Relaxed structures from a DFT study of the reaction Ni(cyclo[C(CHCH3)CHCHCHCH])* → Ni* + cyclo[C(CHCH3)CHCHCHCH]* on Al/Ni-terminated NiAl(110) precovered with 2.1 I per nm²

They can include metastable forms and reference structures, such as a clean host or a free molecule. Learned potentials proposed many of the starting structures, and made any amorphous part.

A slab (Al32I2Ni32), relaxed in rev-vdW-DF2 with the first 32 atoms held:
66
Lattice="9.9787 0 0 -3.3262 9.408 0 0 0 25" pbc="T T F"
Ni 0 0 6
Al 2.495 0 6
Ni 4.989 0 6
Al 7.484 0 6
Al -0.832 2.352 6
Ni 1.663 2.352 6
Al 4.158 2.352 6
Ni 6.652 2.352 6
Ni -1.663 4.704 6
Al 0.832 4.704 6
Ni 3.326 4.704 6
Al 5.821 4.704 6
Al -2.495 7.056 6
Ni 0 7.056 6
Al 2.495 7.056 6
Ni 4.989 7.056 6
Al 0.832 1.176 8.037
Ni 3.326 1.176 8.037
Al 5.821 1.176 8.037
Ni 8.316 1.176 8.037
Ni 0 3.528 8.037
Al 2.495 3.528 8.037
Ni 4.989 3.528 8.037
Al 7.484 3.528 8.037
Al -0.832 5.88 8.037
Ni 1.663 5.88 8.037
Al 4.158 5.88 8.037
Ni 6.653 5.88 8.037
Ni -1.663 8.232 8.037
Al 0.832 8.232 8.037
Ni 3.326 8.232 8.037
Al 5.821 8.232 8.037
Al 2.497 0.001 10.039
Ni 1.663 2.353 10.022
Al 0.829 4.704 10.039
Ni 0 7.057 10.026
Al 7.487 -0.001 10.055
Ni 9.97 0.018 10.053
Al -0.826 2.353 10.059
Al 4.152 2.351 10.059
Ni 6.652 2.352 10.074
Ni 3.334 4.687 10.053
Al 5.818 4.704 10.054
Ni 8.303 4.722 10.05
Al -2.489 7.056 10.059
Al 2.488 7.056 10.058
Ni 4.989 7.056 10.084
Ni 1.675 9.391 10.05
Ni 3.301 1.151 11.979
Ni 8.325 1.197 12.013
Ni 4.979 3.509 12.014
Ni 0.024 3.555 11.979
Ni 1.634 5.853 11.976
Ni 6.673 5.888 12.012
Ni 3.303 8.223 12.011
Ni -1.636 8.261 11.975
Al 5.752 1.19 12.091
Al 7.552 3.515 12.091
Al 4.08 5.896 12.094
Al 5.897 8.217 12.095
Al 0.851 1.196 12.154
Al 2.474 3.509 12.154
Al -0.816 5.899 12.162
Al 0.813 8.215 12.162
I 5.72 4.783 14.263
I 4.248 9.338 14.263
